Relaxed structures: P63/mmc Re(10-11) on C2/c SrAl4O7(110)

6 cells of Re(10-11) on 2 of SrAl4O7(110), with [1-543] along [1-12]; the film is strained by +2.0% and +0.4% in the plane and −0.8% along its normal. The learned potential PET-MAD placed the film on the substrate, for up to three pairs of terminations. DFT then relaxed up to 6 Å on each side of the interface, with the rest of the substrate held and the rest of the film rigid, and the same atoms of each slab alone.

The interface (Al48O84Re72Sr12), relaxed in r2SCAN+rVV10:
216
Lattice="3.7329 7.7044 0 -7.3353 7.7044 0 0 0 48" pbc="T T F"
O -2.519 6.036 7.415
O -4.32 13.74 7.415
Al -1.077 5.313 7.865
O -4.925 9.679 7.932
O 0.609 9.679 7.932
Al -2.879 13.017 7.865
O -5.344 6.394 8.066
O 0.19 6.394 8.066
Sr -6.881 8.518 8.181
Sr -1.347 8.518 8.181
O -1.03 3.835 8.74
Al -3.736 6.119 8.679
Al 1.798 6.119 8.679
O -2.831 11.539 8.74
Al -2.672 3.027 9.163
Al -4.473 10.732 9.163
O -3.801 4.457 9.426
O 1.733 4.457 9.426
O -3.11 7.379 9.694
O 2.425 7.379 9.694
Al 0.189 3.785 10.093
Al -1.612 11.49 10.093
O 0.525 2.111 10.362
O -1.277 9.815 10.362
O -2.227 2.392 10.746
O -4.028 10.097 10.746
Al -3.666 8.4 10.97
Al 1.868 8.4 10.97
O -0.354 4.804 11.359
O -2.155 12.509 11.359
O -5.25 7.725 11.521
O 0.284 7.725 11.521
Al -6.433 9.019 11.863
Al -0.899 9.019 11.863
Al -5.342 6.133 12.322
Al 0.192 6.133 12.322
O -2.488 8.301 12.33
O 3.046 8.301 12.33
Sr -2.219 3.866 12.799
Sr -4.02 11.571 12.799
O -3.771 5.87 13.036
O 1.763 5.87 13.036
O -5.887 9.938 13.21
O -0.353 9.938 13.21
O -1.004 6.279 13.604
Al -2.578 7.034 13.594
Al 2.956 7.034 13.594
O -2.805 13.984 13.604
Al 0.907 2.703 14.784
O -0.667 3.458 14.774
Al -0.894 10.408 14.784
O -2.468 11.162 14.774
O -3.119 7.504 15.168
O 2.415 7.504 15.168
O -3.434 3.868 15.343
O -5.235 11.572 15.343
Sr -4.986 5.871 15.579
Sr 0.548 5.871 15.579
O -6.521 9.138 16.045
O -0.987 9.138 16.045
Al -1.86 3.62 16.056
Al -3.661 11.325 16.056
Al -2.576 8.423 16.519
Al 2.958 8.423 16.519
O -3.754 9.727 16.862
O 1.78 9.727 16.862
O -1.319 4.965 16.999
O -3.12 12.669 16.999
Al -5.343 9.051 17.391
Al 0.191 9.051 17.391
O -4.986 7.37 17.659
O 0.548 7.37 17.659
O -2.219 7.637 18.029
O 3.315 7.637 18.029
Al -1.861 5.956 18.297
Al -3.662 13.66 18.297
O -5.886 10.043 18.689
O -0.352 10.043 18.689
O -3.451 5.28 18.826
O 2.083 5.28 18.826
Al -4.628 6.585 19.169
Al 0.906 6.585 19.169
O -0.684 5.869 19.643
Al -5.345 11.387 19.633
Al 0.189 11.387 19.633
O -2.485 13.574 19.643
Sr -0.418 1.432 20.109
Sr -2.219 9.136 20.109
O -1.97 3.435 20.346
O -3.771 11.14 20.346
O -4.086 7.504 20.52
O 1.448 7.504 20.52
O 0.797 3.845 20.914
Al -0.776 4.6 20.904
O -1.004 11.549 20.914
Al -2.578 12.304 20.904
Al -4.627 7.973 22.094
Al 0.907 7.973 22.094
O -6.201 8.728 22.084
O -0.667 8.728 22.084
O -1.318 5.069 22.478
O -3.119 12.774 22.478
O -3.434 9.138 22.652
O 2.1 9.138 22.652
Sr -3.185 3.437 22.889
Sr -4.986 11.141 22.889
Al -0.064 1.178 23.35
O 0.838 6.702 23.346
O -4.701 6.712 23.385
Al -1.861 8.902 23.376
Al -0.758 5.998 23.8
Al -2.568 13.682 23.84
O 0.425 2.583 24.204
O -1.925 7.304 24.198
O -3.734 15.005 24.19
O -1.348 10.249 24.335
Al -3.522 6.61 24.742
Al 2.003 6.625 24.712
O -3.115 4.947 25.042
O 2.398 4.956 24.985
O -0.389 5.204 25.29
O -2.184 12.916 25.354
Al -0.14 3.508 25.528
Al -1.857 11.229 25.667
O 1.431 7.643 25.979
O -3.984 7.578 26.089
O -1.66 2.805 26.176
O -3.463 10.609 26.248
Al -4.752 11.829 26.503
Al -2.78 4.163 26.577
O 1.05 3.285 26.787
Al 1.948 8.924 27.019
Al -3.547 8.98 27.03
O -0.65 11.201 26.988
Sr -0.63 6.898 27.127
Sr -6.012 6.658 27.407
O -1.935 8.852 27.657
O -0.261 0.855 27.798
O -2.009 5.052 27.878
O -4.543 12.805 27.937
O -4.973 9.051 28.05
Al 0.797 2.257 28.211
O 0.724 9.125 28.246
Al -0.845 10.046 28.401
Re -1.591 5.034 29.823
Re -4.848 12.505 29.834
Re 3.385 8.043 30.112
Re -4.866 9.116 30.124
Re 0.795 6.962 30.233
Re -0.387 12.014 30.193
Re -2.87 10.81 30.327
Re 1.096 9.591 30.394
Re 0.035 3.201 30.468
Re -3.767 6.884 30.537
Re -1.499 8.185 30.489
Re -2.566 13.486 30.558
Re -2.145 3.873 32.15
Re 0.369 5.151 32.067
Re -0.854 10.236 32.112
Re 2.76 6.443 32.154
Re -5.816 7.761 32.17
Re -3.318 9.002 32.283
Re -0.808 1.421 32.376
Re -1.949 6.505 32.408
Re -5.641 10.391 32.425
Re -4.474 5.237 32.544
Re 0.459 7.919 32.495
Re -3.203 11.759 32.57
Re -0.361 3.528 34.223
Re 2.089 4.791 34.237
Re -4.032 7.366 34.255
Re -1.537 8.643 34.257
Re 0.902 9.956 34.261
Re -2.776 13.835 34.269
Re -2.712 4.966 34.6
Re -0.228 6.235 34.572
Re 2.236 7.527 34.571
Re -6.389 8.829 34.582
Re -3.923 10.094 34.615
Re -1.431 11.335 34.602
Re -1.028 1.865 36.316
Re 1.439 3.148 36.316
Re -4.696 5.717 36.316
Re -2.229 7.001 36.316
Re 0.238 8.285 36.316
Re -3.43 12.137 36.316
Re -0.909 4.562 36.66
Re 1.557 5.846 36.66
Re -4.577 8.414 36.66
Re -2.11 9.698 36.66
Re 0.357 10.982 36.66
Re -3.311 14.834 36.66
Re 0.729 1.52 38.436
Re -2.939 5.372 38.436
Re -0.472 6.656 38.436
Re 1.995 7.94 38.436
Re -4.139 10.509 38.436
Re -1.673 11.793 38.436
Re -1.629 2.964 38.792
Re 0.837 4.248 38.792
Re -5.297 6.816 38.792
Re -2.83 8.1 38.792
Re -0.363 9.384 38.792
Re -4.031 13.236 38.792
Re -1.17 4.993 40.442
Re 1.297 6.277 40.442
Re -4.838 8.845 40.442
Re -2.371 10.129 40.442
Re 0.096 11.413 40.442
Re -3.572 15.266 40.442
Re 0.207 2.529 40.712
Re -3.461 6.381 40.712
Re -0.994 7.666 40.712
Re 1.473 8.95 40.712
Re -4.661 11.518 40.712
Re -2.195 12.802 40.712

The strained slab of P63/mmc Re(10-11) alone (Re72), relaxed in r2SCAN+rVV10:
72
Lattice="3.7329 7.7044 0 -7.3353 7.7044 0 0 0 24" pbc="T T F"
Re -1.909 5.649 6.741
Re 0.687 6.566 6.67
Re 3.022 8.222 6.74
Re -5.449 9.134 6.67
Re -3.111 10.791 6.74
Re -0.51 11.704 6.671
Re -0.383 2.995 7.019
Re 1.893 4.342 6.971
Re -4.241 6.912 6.97
Re -1.581 8.127 7.02
Re 0.691 9.48 6.968
Re -2.782 13.268 7.019
Re -2.448 3.743 8.682
Re -0.053 5.075 8.749
Re 2.486 6.311 8.68
Re -6.188 7.644 8.748
Re -3.648 8.879 8.678
Re -1.255 10.212 8.747
Re -1.146 1.319 9.043
Re -4.8 5.169 8.994
Re -2.346 6.455 9.044
Re 0.134 7.736 8.994
Re -6.001 10.305 8.994
Re -3.547 11.592 9.043
Re -0.682 3.42 10.809
Re 1.753 4.733 10.807
Re -4.381 7.302 10.806
Re -1.883 8.556 10.808
Re 0.552 9.869 10.806
Re -3.083 13.692 10.808
Re -3.035 4.845 11.141
Re 1.899 7.413 11.141
Re -4.235 9.982 11.14
Re -0.575 6.139 11.157
Re -6.71 8.707 11.157
Re -1.776 11.275 11.157
Re -1.365 1.762 12.877
Re 1.102 3.046 12.877
Re -5.032 5.614 12.877
Re -2.566 6.898 12.877
Re -0.099 8.182 12.877
Re -3.766 12.035 12.877
Re -1.246 4.459 13.221
Re 1.221 5.743 13.221
Re -4.914 8.312 13.221
Re -2.447 9.596 13.221
Re 0.02 10.88 13.221
Re -3.648 14.732 13.221
Re 0.392 1.418 14.997
Re -3.275 5.27 14.997
Re -0.809 6.554 14.997
Re 1.658 7.838 14.997
Re -4.476 10.406 14.997
Re -2.009 11.69 14.997
Re -1.966 2.861 15.353
Re 0.501 4.145 15.353
Re -5.634 6.713 15.353
Re -3.167 7.998 15.353
Re -0.7 9.282 15.353
Re -4.368 13.134 15.353
Re -1.507 4.891 17.003
Re 0.96 6.175 17.003
Re 3.427 7.459 17.003
Re -5.174 8.743 17.003
Re -2.707 10.027 17.003
Re -0.241 11.311 17.003
Re -0.13 2.427 17.272
Re -3.797 6.279 17.272
Re -1.331 7.563 17.272
Re 1.136 8.847 17.272
Re -4.998 11.415 17.272
Re -2.531 12.699 17.272
